Relaxed structures from a DFT study of S on C's site at the coherent twin boundary on (111) in C (Fd-3m)

They can include metastable forms and reference structures, such as a clean host or a free molecule. Learned potentials proposed many of the starting structures, and made any amorphous part.

A guest at one site (C431S), relaxed in r2SCAN:
432
Lattice="7.5515 -4.3599 0 0 8.7197 0 0 0 37.0507" pbc="T T T"
C 6.292 -2.179 1.505
C 0.001 0.001 1.503
C 2.517 0 1.507
C 5.033 0.001 1.503
C 7.551 0 1.505
C 1.259 2.18 1.507
C 3.775 2.18 1.507
C 6.293 2.18 1.505
C 2.517 4.358 1.503
C 5.035 4.36 1.505
C 1.259 6.539 1.505
C 3.775 6.539 1.505
C 5.034 -2.907 2.018
C 1.259 -0.726 2.019
C 3.775 -0.726 2.019
C 6.289 -0.725 2.015
C 0 1.453 2.019
C 2.517 1.453 2.024
C 5.034 1.453 2.019
C 1.259 3.633 2.019
C 3.775 3.633 2.019
C 6.296 3.635 2.015
C 0 5.813 2.018
C 2.517 5.809 2.015
C 5.034 -2.907 3.559
C 7.55 -2.905 3.56
C 3.775 -0.729 3.56
C 6.287 -0.723 3.552
C 2.517 1.453 3.57
C 5.035 1.455 3.56
C 1.256 3.633 3.56
C 3.778 3.633 3.56
C 6.299 3.637 3.552
C 0 5.813 3.559
C 2.517 5.806 3.552
C 1.259 7.991 3.56
C 6.295 -3.631 4.072
C 5.031 -1.453 4.072
C 7.539 -1.446 4.062
C 1.257 0.726 4.081
C 3.777 0.726 4.081
C 6.291 0.729 4.072
C 2.517 2.908 4.081
C 5.047 2.914 4.062
C 1.257 5.084 4.072
C 3.777 5.084 4.072
C 0.003 7.267 4.072
C 2.517 7.252 4.062
C 6.294 -3.628 5.615
C 5.029 -1.455 5.615
C 7.521 -1.436 5.588
C 1.252 0.723 5.631
C 3.782 0.723 5.631
C 6.292 0.732 5.615
C 2.517 2.914 5.631
C 5.065 2.924 5.588
C 1.254 5.083 5.615
C 3.78 5.083 5.615
C 2.517 7.231 5.588
C 0.005 7.265 5.615
C 6.281 -2.174 6.125
C 2.517 -0.05 6.118
C 5.036 -0.001 6.134
C 7.54 0.007 6.125
C 1.215 2.205 6.118
C 3.819 2.205 6.117
C 6.304 2.186 6.125
C 2.517 4.362 6.134
C 5.045 4.367 6.125
C 7.549 4.359 6.134
C 1.258 6.527 6.125
C 3.776 6.527 6.125
C 6.26 -2.173 7.676
C 2.518 -0.229 7.656
C 0 0 7.676
C 5.034 0 7.676
C 7.529 0.025 7.676
C 6.325 2.187 7.676
C 1.061 2.295 7.656
C 3.973 2.294 7.655
C 2.517 4.36 7.676
C 5.057 4.384 7.676
C 1.248 6.508 7.676
C 3.786 6.508 7.676
S 2.517 1.453 7.89
C 5.034 -2.907 8.193
C 7.496 -2.888 8.206
C 3.787 -0.784 8.206
C 6.281 -0.72 8.197
C 5.089 1.472 8.205
C 6.304 3.64 8.197
C 1.215 3.672 8.206
C 3.819 3.672 8.205
C 0 5.813 8.193
C 2.517 5.8 8.197
C 1.247 7.936 8.206
C 5.034 -2.907 9.768
C 7.544 -2.903 9.771
C 3.776 -0.735 9.771
C 6.291 -0.726 9.767
C 5.041 1.456 9.771
C 1.252 3.638 9.771
C 3.782 3.638 9.771
C 6.294 3.634 9.767
C 0 5.813 9.768
C 2.517 5.811 9.767
C 1.257 7.985 9.771
C 2.517 1.453 9.865
C 6.29 -2.178 10.289
C 2.517 -0.004 10.297
C 5.035 -0.001 10.283
C 7.548 0.001 10.289
C 1.255 2.182 10.297
C 3.779 2.182 10.297
C 6.295 2.182 10.289
C 2.517 4.361 10.283
C 5.037 4.361 10.289
C 7.55 4.359 10.283
C 1.258 6.536 10.289
C 3.775 6.536 10.289
C 6.291 -2.179 11.83
C 0 0 11.827
C 2.517 -0.01 11.837
C 5.034 0 11.827
C 7.549 0.001 11.83
C 1.25 2.185 11.837
C 3.784 2.185 11.837
C 6.295 2.181 11.83
C 2.517 4.359 11.827
C 5.036 4.361 11.83
C 1.259 6.537 11.83
C 3.775 6.537 11.83
C 6.293 -3.632 12.342
C 5.033 -1.453 12.342
C 7.547 -1.451 12.348
C 1.257 0.726 12.344
C 3.777 0.726 12.344
C 6.292 0.727 12.342
C 2.517 2.908 12.344
C 5.038 2.909 12.348
C 1.258 5.086 12.342
C 3.776 5.086 12.342
C 0.001 7.266 12.342
C 2.517 7.262 12.348
C 6.293 -3.633 13.884
C 5.033 -1.453 13.884
C 7.549 -1.452 13.887
C 1.258 0.726 13.884
C 3.776 0.726 13.884
C 6.292 0.727 13.884
C 2.517 2.907 13.884
C 5.037 2.908 13.887
C 1.258 5.086 13.884
C 3.775 5.086 13.884
C 0 7.267 13.884
C 2.517 7.264 13.887
C 5.034 -2.907 14.397
C 1.258 -0.727 14.398
C 3.775 -0.727 14.398
C 6.291 -0.726 14.399
C -0.001 1.454 14.398
C 2.517 1.453 14.396
C 5.034 1.454 14.398
C 1.258 3.633 14.398
C 3.776 3.633 14.398
C 6.294 3.634 14.399
C 0 5.813 14.397
C 2.517 5.812 14.399
C 5.034 -2.907 15.938
C 1.258 -0.727 15.938
C 3.775 -0.727 15.938
C 6.292 -0.726 15.939
C 0 1.453 15.938
C 2.517 1.453 15.937
C 5.034 1.453 15.938
C 1.258 3.633 15.938
C 3.776 3.633 15.938
C 6.293 3.634 15.938
C 0 5.813 15.938
C 2.517 5.812 15.938
C 3.775 -2.18 16.451
C 6.292 -2.18 16.451
C 0 0 16.452
C 2.517 0 16.451
C 5.034 0 16.452
C 1.258 2.18 16.451
C 3.775 2.18 16.451
C 6.293 2.18 16.451
C 0 4.36 16.451
C 2.517 4.359 16.452
C 5.034 4.36 16.451
C 1.258 6.539 16.451
C 3.776 -2.18 17.992
C 6.293 -2.18 17.992
C 0 0 17.992
C 2.517 0 17.991
C 5.034 0 17.992
C 1.258 2.18 17.991
C 3.775 2.18 17.991
C 6.293 2.18 17.992
C 0 4.36 17.992
C 2.517 4.36 17.992
C 5.034 4.36 17.992
C 1.258 6.54 17.992
C 6.293 -3.633 18.505
C 2.517 -1.453 18.505
C 5.034 -1.453 18.505
C 1.258 0.727 18.505
C 3.775 0.727 18.505
C 6.293 0.727 18.505
C 0 2.907 18.505
C 2.517 2.906 18.505
C 5.034 2.907 18.505
C 1.258 5.086 18.505
C 3.776 5.086 18.505
C 0 7.266 18.505
C 6.293 -3.633 20.045
C 2.517 -1.453 20.045
C 5.034 -1.453 20.045
C 1.258 0.727 20.045
C 3.775 0.727 20.045
C 6.293 0.727 20.045
C 0 2.907 20.045
C 2.517 2.906 20.045
C 5.034 2.907 20.045
C 1.258 5.086 20.045
C 3.776 5.086 20.045
C 0 7.266 20.045
C 5.034 -2.907 20.559
C 1.258 -0.727 20.558
C 3.775 -0.727 20.558
C 6.293 -0.727 20.558
C 0 1.453 20.558
C 2.517 1.453 20.559
C 5.034 1.453 20.558
C 1.258 3.633 20.558
C 3.775 3.633 20.558
C 6.293 3.633 20.558
C 0 5.813 20.559
C 2.517 5.813 20.558
C 5.034 -2.907 22.099
C 1.258 -0.727 22.099
C 3.775 -0.727 22.099
C 6.293 -0.727 22.099
C 0 1.453 22.099
C 2.517 1.453 22.099
C 5.034 1.453 22.099
C 1.258 3.633 22.099
C 3.775 3.633 22.099
C 6.293 3.633 22.099
C 0 5.813 22.099
C 2.517 5.813 22.099
C 3.775 -2.18 22.612
C 6.293 -2.18 22.612
C 0 0 22.612
C 2.517 0 22.612
C 5.034 0 22.612
C 1.258 2.18 22.612
C 3.775 2.18 22.612
C 6.293 2.18 22.612
C 0 4.36 22.612
C 2.517 4.36 22.612
C 5.034 4.36 22.612
C 1.258 6.54 22.612
C 3.775 -2.18 24.152
C 6.293 -2.18 24.152
C 0 0 24.152
C 2.517 0 24.152
C 5.034 0 24.152
C 1.258 2.18 24.152
C 3.775 2.18 24.152
C 6.293 2.18 24.152
C 0 4.36 24.152
C 2.517 4.36 24.152
C 5.034 4.36 24.152
C 1.258 6.54 24.152
C 6.293 -3.633 24.666
C 2.517 -1.453 24.666
C 5.034 -1.453 24.666
C 1.258 0.727 24.666
C 3.775 0.727 24.666
C 6.293 0.727 24.666
C 0 2.907 24.666
C 2.517 2.907 24.666
C 5.034 2.907 24.666
C 1.258 5.086 24.666
C 3.775 5.086 24.666
C 0 7.266 24.666
C 6.293 -3.633 26.204
C 2.517 -1.453 26.204
C 5.034 -1.453 26.204
C 1.258 0.727 26.204
C 3.775 0.727 26.204
C 6.293 0.727 26.204
C 0 2.907 26.204
C 2.517 2.907 26.204
C 5.034 2.907 26.204
C 1.258 5.086 26.204
C 3.775 5.086 26.204
C 0 7.266 26.204
C 5.034 -2.907 26.721
C 1.258 -0.727 26.721
C 3.775 -0.727 26.721
C 6.293 -0.727 26.721
C 0 1.453 26.721
C 2.517 1.453 26.721
C 5.034 1.453 26.721
C 1.258 3.633 26.721
C 3.775 3.633 26.721
C 6.293 3.633 26.721
C 0 5.813 26.721
C 2.517 5.813 26.721
C 5.034 -2.907 28.286
C 1.258 -0.727 28.286
C 3.776 -0.727 28.286
C 6.293 -0.727 28.286
C 0 1.453 28.286
C 2.517 1.453 28.286
C 5.034 1.453 28.286
C 1.258 3.633 28.286
C 3.776 3.633 28.286
C 6.293 3.633 28.286
C 0 5.813 28.286
C 2.517 5.813 28.286
C 6.293 -3.633 28.802
C 2.517 -1.453 28.802
C 5.034 -1.453 28.802
C 1.258 0.727 28.802
C 3.776 0.727 28.802
C 6.293 0.727 28.802
C 0 2.907 28.802
C 2.517 2.907 28.802
C 5.034 2.907 28.802
C 1.258 5.086 28.802
C 3.776 5.086 28.802
C 0 7.266 28.802
C 6.293 -3.633 30.341
C 2.517 -1.453 30.341
C 5.034 -1.453 30.341
C 1.258 0.727 30.341
C 3.776 0.727 30.341
C 6.293 0.727 30.341
C 0 2.907 30.341
C 2.517 2.907 30.341
C 5.034 2.907 30.341
C 1.258 5.086 30.341
C 3.776 5.086 30.341
C 0 7.266 30.341
C 3.776 -2.18 30.855
C 6.293 -2.18 30.855
C 0 0 30.855
C 2.517 0 30.855
C 5.034 0 30.855
C 1.258 2.18 30.855
C 3.776 2.18 30.855
C 6.293 2.18 30.855
C 0 4.36 30.855
C 2.517 4.36 30.855
C 5.034 4.36 30.855
C 1.258 6.54 30.855
C 3.776 -2.18 32.395
C 6.293 -2.18 32.395
C 0 0 32.395
C 2.517 0 32.395
C 5.034 0 32.395
C 1.258 2.18 32.395
C 3.776 2.18 32.395
C 6.293 2.18 32.395
C 0 4.36 32.395
C 2.517 4.36 32.395
C 5.034 4.36 32.395
C 1.258 6.54 32.395
C 5.034 -2.907 32.908
C 1.258 -0.727 32.908
C 3.775 -0.727 32.908
C 6.293 -0.727 32.908
C 0 1.453 32.908
C 2.517 1.453 32.908
C 5.034 1.453 32.908
C 1.258 3.633 32.908
C 3.776 3.633 32.908
C 6.293 3.633 32.908
C 0 5.813 32.908
C 2.517 5.813 32.908
C 5.034 -2.907 34.448
C 1.258 -0.727 34.448
C 3.775 -0.727 34.448
C 6.293 -0.727 34.449
C 0 1.453 34.448
C 2.517 1.453 34.448
C 5.034 1.453 34.448
C 1.258 3.633 34.448
C 3.775 3.633 34.448
C 6.293 3.633 34.449
C 0 5.813 34.448
C 2.517 5.813 34.449
C 6.293 -3.633 34.962
C 2.517 -1.453 34.962
C 5.034 -1.453 34.962
C 1.259 0.727 34.962
C 3.775 0.727 34.962
C 6.293 0.727 34.962
C 0 2.906 34.962
C 2.517 2.906 34.962
C 5.034 2.906 34.962
C 1.258 5.086 34.962
C 3.776 5.086 34.962
C 0 7.266 34.962
C 6.293 -3.633 36.502
C 2.517 -1.453 36.502
C 5.034 -1.453 36.502
C 1.259 0.727 36.502
C 3.775 0.727 36.502
C 6.293 0.727 36.502
C 0 2.906 36.502
C 2.517 2.906 36.502
C 5.034 2.906 36.502
C 1.258 5.086 36.502
C 3.776 5.086 36.502
C 0 7.267 36.502
C 3.776 -2.18 37.015
C 6.293 -2.18 37.015
C 0.001 0.001 37.014
C 2.517 0.001 37.016
C 5.033 0.001 37.014
C 1.259 2.18 37.016
C 3.775 2.18 37.016
C 6.293 2.18 37.015
C 0 4.36 37.015
C 2.517 4.359 37.014
C 5.034 4.36 37.015
C 1.258 6.54 37.015

A guest at one site (C431S), relaxed in r2SCAN:
432
Lattice="7.5515 -4.3599 0 0 8.7197 0 0 0 37.0507" pbc="T T T"
C 3.774 -2.173 1.498
C 6.291 -2.172 1.498
C 0 0.008 1.496
C 2.516 0.008 1.499
C 5.032 0.008 1.496
C 7.55 0.008 1.498
C 1.258 2.188 1.499
C 3.774 2.188 1.499
C 6.292 2.188 1.498
C 2.516 4.367 1.497
C 5.034 4.368 1.498
C 1.257 6.547 1.498
C 5.033 -2.898 2.011
C 7.551 -2.898 2.011
C 1.258 -0.719 2.011
C 3.774 -0.719 2.011
C 6.289 -0.717 2.009
C 2.516 1.461 2.013
C 5.033 1.462 2.011
C 7.55 1.461 2.011
C 1.257 3.641 2.011
C 3.774 3.641 2.011
C 6.294 3.643 2.009
C 2.516 5.819 2.01
C 7.549 -2.896 3.55
C 6.287 -0.715 3.546
C 5.034 1.463 3.55
C 6.296 3.645 3.546
C 2.516 5.82 3.549
C 5.033 -2.897 3.552
C 1.258 -0.72 3.551
C 3.774 -0.72 3.551
C 2.516 1.461 3.556
C 7.55 1.463 3.552
C 1.256 3.644 3.552
C 3.776 3.644 3.552
C 6.294 -3.622 4.063
C 2.516 -1.45 4.061
C 5.031 -1.444 4.065
C 7.542 -1.439 4.056
C 1.257 0.734 4.067
C 3.775 0.734 4.067
C 6.289 0.738 4.063
C 2.516 2.916 4.067
C 5.042 2.921 4.056
C 1.257 5.096 4.066
C 3.775 5.096 4.066
C 0.001 7.276 4.065
C 6.293 -3.62 5.605
C 2.516 -1.449 5.597
C 5.029 -1.444 5.608
C 7.533 -1.433 5.587
C 1.252 0.732 5.61
C 3.78 0.732 5.61
C 6.29 0.74 5.605
C 2.516 2.921 5.609
C 5.05 2.927 5.587
C 1.255 5.098 5.608
C 3.777 5.098 5.608
C 0.003 7.276 5.608
C 7.551 -4.352 6.125
C 3.773 -2.172 6.124
C 6.282 -2.167 6.12
C 2.516 -0.004 6.124
C 5.033 0.008 6.125
C 7.541 0.019 6.118
C 1.224 2.194 6.093
C 3.808 2.194 6.093
C 6.301 2.193 6.12
C 2.516 4.373 6.123
C 5.043 4.379 6.118
C 1.258 6.548 6.124
C 2.516 -0.095 7.635
C 1.082 2.257 7.595
C 3.95 2.256 7.595
C 6.261 -2.163 7.671
C 0.002 0.006 7.67
C 5.03 0.006 7.67
C 7.52 0.041 7.663
C 6.322 2.196 7.671
C 2.516 4.367 7.661
C 5.063 4.401 7.663
C 1.255 6.538 7.673
C 3.777 6.538 7.673
C 5.031 -2.891 8.188
C 7.499 -2.9 8.185
C 3.767 -0.733 8.188
C 6.281 -0.713 8.189
C 5.085 1.46 8.185
C 6.302 3.646 8.189
C 1.207 3.674 8.175
C 3.824 3.674 8.175
C 0.001 5.829 8.188
C 2.516 5.816 8.188
C 1.265 7.987 8.188
S 2.516 1.769 8.344
C 7.538 -2.913 9.769
C 3.774 -0.738 9.77
C 6.289 -0.73 9.763
C 5.046 1.447 9.769
C 1.254 3.62 9.751
C 3.778 3.62 9.751
C 6.294 3.63 9.763
C 0 5.808 9.763
C 2.516 5.805 9.758
C 5.031 5.808 9.763
C 1.258 7.982 9.77
C 2.516 1.395 9.959
C 6.285 -2.184 10.284
C 2.516 -0.055 10.344
C 5.034 -0.009 10.282
C 7.545 -0.006 10.284
C 1.233 2.171 10.331
C 3.799 2.171 10.331
C 6.298 2.176 10.284
C 2.516 4.347 10.267
C 5.038 4.354 10.284
C 7.549 4.351 10.282
C 1.257 6.529 10.282
C 3.775 6.529 10.282
C 6.288 -2.187 11.829
C 5.034 -0.01 11.829
C 7.548 -0.008 11.827
C 6.295 2.173 11.829
C 2.516 4.348 11.819
C 5.036 4.352 11.827
C 7.549 4.35 11.829
C 1.258 6.527 11.829
C 3.774 6.527 11.829
C 2.516 -0.037 11.864
C 1.242 2.174 11.854
C 3.79 2.174 11.854
C 5.032 -1.464 12.343
C 6.292 0.718 12.343
C 2.516 2.899 12.348
C 1.257 5.075 12.339
C 3.775 5.075 12.339
C 6.291 5.078 12.343
C 0 7.256 12.343
C 7.542 -1.459 12.354
C 1.253 0.711 12.356
C 3.778 0.711 12.356
C 5.041 2.901 12.354
C 2.516 7.244 12.362
C 5.032 -1.463 13.886
C 7.546 -1.46 13.891
C 1.255 0.715 13.892
C 3.777 0.715 13.892
C 6.291 0.718 13.886
C 2.516 2.898 13.888
C 5.037 2.899 13.891
C 1.258 5.075 13.884
C 3.774 5.075 13.884
C 6.292 5.078 13.886
C 2.516 7.248 13.896
C -0.001 7.257 13.886
C 7.548 -2.916 14.402
C 3.775 -0.739 14.403
C 6.29 -0.735 14.401
C 2.516 1.443 14.401
C 5.035 1.444 14.402
C 7.551 1.443 14.398
C 1.256 3.624 14.4
C 3.776 3.624 14.4
C 6.294 3.625 14.402
C 2.516 5.799 14.403
C 5.033 5.803 14.398
C 1.257 7.981 14.403
C 7.549 -2.915 15.941
C 3.775 -0.736 15.942
C 6.29 -0.735 15.941
C 2.516 1.445 15.94
C 5.034 1.445 15.941
C 7.55 1.444 15.939
C 1.257 3.625 15.94
C 3.775 3.625 15.94
C 6.293 3.625 15.941
C 2.516 5.802 15.942
C 5.033 5.804 15.939
C 1.257 7.983 15.942
C 6.291 -2.188 16.453
C 2.516 -0.009 16.454
C 5.033 -0.008 16.455
C 7.55 -0.008 16.453
C 1.257 2.172 16.453
C 3.775 2.172 16.453
C 6.292 2.172 16.453
C 2.516 4.35 16.455
C 5.033 4.352 16.453
C 7.55 4.352 16.455
C 1.257 6.53 16.454
C 3.774 6.53 16.454
C 6.291 -2.187 17.993
C 2.516 -0.007 17.993
C 5.033 -0.007 17.994
C 7.55 -0.007 17.993
C 1.257 2.173 17.993
C 3.775 2.173 17.993
C 6.292 2.173 17.993
C 2.516 4.352 17.994
C 5.033 4.353 17.993
C 7.55 4.353 17.994
C 1.257 6.532 17.994
C 3.775 6.532 17.994
C 5.033 -1.46 18.507
C 7.55 -1.46 18.506
C 1.257 0.72 18.507
C 3.774 0.72 18.507
C 6.292 0.72 18.507
C 2.516 2.899 18.507
C 5.033 2.9 18.506
C 7.55 2.899 18.507
C 1.257 5.079 18.507
C 3.775 5.079 18.507
C 6.292 5.08 18.507
C 2.516 7.259 18.506
C 5.033 -1.459 20.046
C 7.55 -1.459 20.046
C 1.257 0.721 20.046
C 3.774 0.721 20.046
C 6.292 0.721 20.046
C 2.516 2.9 20.046
C 5.033 2.901 20.046
C 7.55 2.901 20.046
C 1.257 5.08 20.046
C 3.775 5.08 20.046
C 6.292 5.081 20.046
C 2.516 7.26 20.046
C 7.55 -2.912 20.559
C 3.774 -0.732 20.559
C 6.292 -0.732 20.559
C 2.516 1.448 20.559
C 5.033 1.448 20.559
C 7.55 1.448 20.559
C 1.257 3.628 20.559
C 3.774 3.628 20.559
C 6.292 3.628 20.559
C 2.516 5.807 20.559
C 5.033 5.808 20.559
C 1.257 7.987 20.559
C 7.55 -2.911 22.099
C 3.774 -0.731 22.099
C 6.292 -0.731 22.099
C 2.516 1.449 22.099
C 5.033 1.449 22.099
C 7.55 1.449 22.099
C 1.257 3.629 22.099
C 3.774 3.629 22.099
C 6.292 3.629 22.099
C 2.516 5.809 22.099
C 5.033 5.809 22.099
C 1.257 7.989 22.099
C 6.292 -2.184 22.612
C 2.516 -0.004 22.612
C 5.033 -0.004 22.612
C 7.55 -0.004 22.612
C 1.257 2.176 22.612
C 3.774 2.176 22.612
C 6.292 2.176 22.612
C 2.516 4.356 22.612
C 5.033 4.356 22.612
C 7.55 4.356 22.612
C 1.257 6.536 22.612
C 3.774 6.536 22.612
C 6.292 -2.183 24.151
C 2.516 -0.003 24.151
C 5.033 -0.003 24.151
C 7.55 -0.003 24.151
C 1.257 2.177 24.151
C 3.774 2.177 24.151
C 6.292 2.177 24.151
C 2.516 4.357 24.151
C 5.033 4.357 24.151
C 7.55 4.357 24.151
C 1.257 6.537 24.151
C 3.774 6.537 24.151
C 5.033 -1.456 24.664
C 7.55 -1.456 24.665
C 1.257 0.724 24.664
C 3.774 0.724 24.664
C 6.292 0.724 24.664
C 2.516 2.904 24.664
C 5.033 2.904 24.665
C 7.55 2.904 24.664
C 1.257 5.084 24.664
C 3.774 5.084 24.664
C 6.292 5.084 24.664
C 2.516 7.264 24.665
C 5.033 -1.455 26.203
C 7.55 -1.455 26.203
C 1.257 0.725 26.203
C 3.774 0.725 26.203
C 6.292 0.725 26.203
C 2.516 2.905 26.203
C 5.033 2.905 26.203
C 7.55 2.905 26.203
C 1.257 5.085 26.203
C 3.774 5.085 26.203
C 6.292 5.085 26.203
C 2.516 7.265 26.203
C 7.55 -2.908 26.719
C 3.774 -0.728 26.719
C 6.292 -0.728 26.719
C 2.516 1.452 26.719
C 5.033 1.452 26.719
C 7.55 1.452 26.719
C 1.257 3.632 26.719
C 3.774 3.632 26.719
C 6.292 3.632 26.719
C 2.516 5.812 26.719
C 5.033 5.812 26.719
C 1.257 7.992 26.719
C 5.033 -2.906 28.283
C 7.55 -2.906 28.283
C 1.257 -0.726 28.283
C 3.774 -0.726 28.283
C 6.292 -0.726 28.283
C 2.516 1.454 28.283
C 5.033 1.454 28.283
C 7.55 1.454 28.283
C 1.257 3.633 28.283
C 3.774 3.633 28.283
C 6.292 3.633 28.283
C 2.516 5.813 28.283
C 6.292 -3.633 28.8
C 2.516 -1.453 28.8
C 5.033 -1.453 28.8
C 7.55 -1.453 28.8
C 1.257 0.727 28.8
C 3.774 0.727 28.8
C 6.292 0.727 28.8
C 2.516 2.907 28.8
C 5.033 2.907 28.8
C 7.55 2.907 28.8
C 1.257 5.087 28.8
C 3.774 5.087 28.8
C 6.292 -3.631 30.338
C 2.516 -1.452 30.338
C 5.033 -1.452 30.338
C 7.55 -1.452 30.338
C 1.257 0.728 30.338
C 3.774 0.728 30.338
C 6.292 0.728 30.338
C 2.516 2.908 30.338
C 5.033 2.908 30.338
C 7.55 2.908 30.338
C 1.257 5.088 30.338
C 3.774 5.088 30.338
C 7.55 -4.358 30.851
C 3.774 -2.178 30.851
C 6.292 -2.178 30.851
C 2.516 0.002 30.851
C 5.033 0.002 30.851
C 7.55 0.002 30.851
C 1.257 2.182 30.851
C 3.774 2.182 30.851
C 6.292 2.182 30.851
C 2.516 4.362 30.851
C 5.033 4.362 30.851
C 1.257 6.542 30.851
C 7.55 -4.357 32.391
C 3.774 -2.177 32.391
C 6.292 -2.177 32.391
C 2.516 0.003 32.39
C 5.033 0.003 32.391
C 7.55 0.003 32.391
C 1.257 2.183 32.39
C 3.774 2.183 32.39
C 6.292 2.183 32.391
C 2.516 4.363 32.391
C 5.033 4.363 32.391
C 1.257 6.543 32.391
C 5.033 -2.903 32.904
C 7.55 -2.903 32.904
C 1.257 -0.723 32.904
C 3.774 -0.723 32.904
C 6.292 -0.723 32.904
C 2.516 1.457 32.903
C 5.033 1.457 32.904
C 7.55 1.457 32.904
C 1.257 3.637 32.904
C 3.774 3.637 32.904
C 6.292 3.637 32.904
C 2.516 5.817 32.904
C 5.033 -2.902 34.443
C 7.55 -2.902 34.443
C 1.257 -0.722 34.443
C 3.774 -0.722 34.443
C 6.292 -0.722 34.443
C 2.516 1.458 34.443
C 5.033 1.458 34.443
C 7.55 1.458 34.443
C 1.257 3.638 34.443
C 3.774 3.638 34.443
C 6.292 3.638 34.443
C 2.516 5.818 34.443
C 6.292 -3.628 34.956
C 2.516 -1.448 34.956
C 5.033 -1.448 34.956
C 7.55 -1.448 34.956
C 1.257 0.732 34.956
C 3.774 0.732 34.956
C 6.292 0.732 34.956
C 2.516 2.912 34.956
C 5.033 2.912 34.956
C 7.55 2.912 34.956
C 1.257 5.092 34.956
C 3.774 5.092 34.956
C 6.292 -3.627 36.496
C 2.516 -1.447 36.496
C 5.033 -1.447 36.496
C 7.55 -1.447 36.496
C 1.258 0.733 36.496
C 3.774 0.733 36.496
C 6.292 0.733 36.496
C 2.516 2.913 36.496
C 5.033 2.913 36.496
C 7.55 2.913 36.496
C 1.257 5.093 36.496
C 3.774 5.093 36.496
C 3.774 -2.174 37.009
C 6.292 -2.173 37.009
C -0.001 0.007 37.008
C 2.516 0.007 37.009
C 5.032 0.007 37.008
C 7.55 0.007 37.009
C 1.258 2.187 37.009
C 3.774 2.187 37.009
C 6.292 2.187 37.009
C 2.516 4.366 37.009
C 5.033 4.367 37.009
C 1.257 6.546 37.009
